Relaxed structures from a DFT study of cyclo[CH2CH2CH2CHCHCH] adsorbed on Rh(111)

They can include metastable forms and reference structures, such as a clean host or a free molecule. Learned potentials proposed many of the starting structures, and made any amorphous part.

A slab (C6H9Rh64), relaxed in rev-vdW-DF2 with the first 32 atoms held:
79
Lattice="10.7803 0 0 -5.3901 9.336 0 0 0 25" pbc="T T F"
Rh 0 1.556 6
Rh 2.695 1.556 6
Rh 5.39 1.556 6
Rh 8.085 1.556 6
Rh -1.347 3.89 6
Rh 1.347 3.89 6
Rh 4.043 3.89 6
Rh 6.738 3.89 6
Rh -2.695 6.224 6
Rh 0 6.224 6
Rh 2.695 6.224 6
Rh 5.39 6.224 6
Rh -4.043 8.558 6
Rh -1.348 8.558 6
Rh 1.348 8.558 6
Rh 4.043 8.558 6
Rh 1.347 0.778 8.2
Rh 4.043 0.778 8.2
Rh 6.738 0.778 8.2
Rh 9.433 0.778 8.2
Rh 0 3.112 8.2
Rh 2.695 3.112 8.2
Rh 5.39 3.112 8.2
Rh 8.085 3.112 8.2
Rh -1.347 5.446 8.2
Rh 1.347 5.446 8.2
Rh 4.043 5.446 8.2
Rh 6.738 5.446 8.2
Rh -2.695 7.78 8.2
Rh 0 7.78 8.2
Rh 2.695 7.78 8.2
Rh 5.39 7.78 8.2
Rh 0.001 0.009 10.364
Rh 2.689 0.027 10.389
Rh 5.38 0.004 10.36
Rh 8.08 0.004 10.361
Rh -1.344 2.34 10.363
Rh 1.355 2.345 10.396
Rh 4.03 2.334 10.367
Rh 6.727 2.337 10.36
Rh -2.695 4.67 10.364
Rh 0.02 4.655 10.398
Rh 2.685 4.667 10.367
Rh 5.367 4.66 10.382
Rh -4.046 7.009 10.362
Rh -1.354 7.004 10.366
Rh 1.34 7.002 10.358
Rh 4.035 7.002 10.36
Rh -0.045 1.546 12.524
Rh 5.401 1.548 12.521
Rh 8.064 1.561 12.523
Rh -1.379 3.902 12.53
Rh 4.063 3.916 12.539
Rh 6.732 3.897 12.529
Rh -2.705 6.229 12.532
Rh -0.016 6.245 12.529
Rh 5.387 6.235 12.53
Rh 2.681 6.257 12.514
Rh -4.055 8.546 12.524
Rh -1.35 8.555 12.529
Rh 1.339 8.565 12.526
Rh 4.029 8.554 12.525
Rh 2.682 1.529 12.649
Rh 1.315 3.909 12.678
H -0.17 1.503 14.529
C 2.66 3.216 14.566
H 3.619 3.791 14.583
C 2.752 1.784 14.762
C 1.452 3.96 14.808
H 3.767 1.431 14.991
H 1.598 5.025 15.028
H 1.609 0.051 15.379
H -0.623 3.745 15.377
C 0.312 1.788 15.508
C 1.681 1.127 15.614
C 0.358 3.307 15.63
H -0.381 1.363 16.251
H 2.024 1.189 16.668
H 0.548 3.573 16.69

A slab (C6H9Rh64), relaxed in rev-vdW-DF2 with the first 32 atoms held:
79
Lattice="10.7803 0 0 -5.3901 9.336 0 0 0 25" pbc="T T F"
Rh 0 1.556 6
Rh 2.695 1.556 6
Rh 5.39 1.556 6
Rh 8.085 1.556 6
Rh -1.347 3.89 6
Rh 1.347 3.89 6
Rh 4.043 3.89 6
Rh 6.738 3.89 6
Rh -2.695 6.224 6
Rh 0 6.224 6
Rh 2.695 6.224 6
Rh 5.39 6.224 6
Rh -4.043 8.558 6
Rh -1.348 8.558 6
Rh 1.348 8.558 6
Rh 4.043 8.558 6
Rh 1.347 0.778 8.2
Rh 4.043 0.778 8.2
Rh 6.738 0.778 8.2
Rh 9.433 0.778 8.2
Rh 0 3.112 8.2
Rh 2.695 3.112 8.2
Rh 5.39 3.112 8.2
Rh 8.085 3.112 8.2
Rh -1.347 5.446 8.2
Rh 1.347 5.446 8.2
Rh 4.043 5.446 8.2
Rh 6.738 5.446 8.2
Rh -2.695 7.78 8.2
Rh 0 7.78 8.2
Rh 2.695 7.78 8.2
Rh 5.39 7.78 8.2
Rh 10.774 -0.001 10.357
Rh -1.351 2.343 10.363
Rh 1.345 2.346 10.364
Rh 4.038 2.345 10.365
Rh 6.734 2.338 10.362
Rh -2.697 4.674 10.361
Rh -0.001 4.681 10.376
Rh 2.69 4.691 10.387
Rh 5.383 4.675 10.36
Rh -1.339 6.998 10.378
Rh 1.338 6.993 10.383
Rh 4.019 6.995 10.387
Rh 6.732 7.005 10.369
Rh -2.694 9.335 10.358
Rh 0.008 9.327 10.371
Rh 2.691 9.332 10.362
Rh -0.005 1.554 12.525
Rh 2.692 1.553 12.523
Rh 5.383 1.565 12.528
Rh 8.085 1.569 12.53
Rh -1.368 3.891 12.524
Rh 1.343 3.869 12.52
Rh 4.051 3.888 12.527
Rh 6.73 3.892 12.529
Rh -2.71 6.226 12.529
Rh 5.397 6.228 12.529
Rh -4.048 8.567 12.529
Rh -1.371 8.576 12.524
Rh 1.336 8.596 12.532
Rh 4.06 8.582 12.513
Rh -0.026 6.22 12.648
Rh 2.701 6.237 12.725
H 1.368 3.68 14.512
C 1.624 6.996 14.612
H 1.692 8.106 14.643
C 0.295 6.412 14.747
C 2.825 6.261 14.871
H -0.475 7.155 14.998
H 3.718 6.856 15.095
H 3.57 4.284 15.329
H -0.732 4.607 15.378
C 1.403 4.235 15.494
C 2.742 4.953 15.627
C 0.197 5.159 15.603
H 1.332 3.418 16.231
H 2.916 5.192 16.696
H 0.105 5.496 16.657

A slab (C6H9Rh64), relaxed in rev-vdW-DF2 with the first 32 atoms held:
79
Lattice="10.7803 0 0 -5.3901 9.336 0 0 0 25" pbc="T T F"
Rh 0 1.556 6
Rh 2.695 1.556 6
Rh 5.39 1.556 6
Rh 8.085 1.556 6
Rh -1.347 3.89 6
Rh 1.347 3.89 6
Rh 4.043 3.89 6
Rh 6.738 3.89 6
Rh -2.695 6.224 6
Rh 0 6.224 6
Rh 2.695 6.224 6
Rh 5.39 6.224 6
Rh -4.043 8.558 6
Rh -1.348 8.558 6
Rh 1.348 8.558 6
Rh 4.043 8.558 6
Rh 1.347 0.778 8.2
Rh 4.043 0.778 8.2
Rh 6.738 0.778 8.2
Rh 9.433 0.778 8.2
Rh 0 3.112 8.2
Rh 2.695 3.112 8.2
Rh 5.39 3.112 8.2
Rh 8.085 3.112 8.2
Rh -1.347 5.446 8.2
Rh 1.347 5.446 8.2
Rh 4.043 5.446 8.2
Rh 6.738 5.446 8.2
Rh -2.695 7.78 8.2
Rh 0 7.78 8.2
Rh 2.695 7.78 8.2
Rh 5.39 7.78 8.2
Rh 2.692 0.007 10.359
Rh 5.384 0.001 10.366
Rh 8.077 0.001 10.357
Rh 10.772 0.002 10.358
Rh 1.348 2.342 10.36
Rh 6.726 2.34 10.361
Rh 9.427 2.34 10.36
Rh 4.036 2.357 10.381
Rh 0.008 4.67 10.371
Rh 2.701 4.678 10.389
Rh 5.374 4.669 10.368
Rh 8.073 4.672 10.364
Rh -1.347 7.002 10.367
Rh 1.364 6.989 10.398
Rh 4.031 7.001 10.368
Rh 6.715 6.994 10.38
Rh 2.687 1.539 12.515
Rh -0.014 1.558 12.523
Rh 5.384 1.56 12.531
Rh 8.077 1.568 12.526
Rh -1.37 3.896 12.527
Rh 1.31 3.885 12.531
Rh 6.736 3.885 12.527
Rh -2.706 6.229 12.531
Rh -0.032 6.237 12.538
Rh 5.405 6.246 12.537
Rh -4.047 8.569 12.528
Rh -1.361 8.564 12.53
Rh 1.326 8.591 12.527
Rh 4.036 8.599 12.51
Rh 4.012 3.869 12.637
Rh 2.666 6.273 12.686
H 1.673 3.478 14.536
C 3.834 5.637 14.588
H 4.846 6.095 14.647
C 3.758 4.192 14.721
C 2.712 6.5 14.819
H 0.643 5.81 14.942
H 2.963 7.552 15.002
H 4.67 3.731 15.125
C 2.466 3.662 15.322
C 1.519 5.973 15.606
H 2.633 2.667 15.763
C 1.853 4.656 16.314
H 1.204 6.742 16.329
H 0.947 4.228 16.77
H 2.575 4.846 17.128
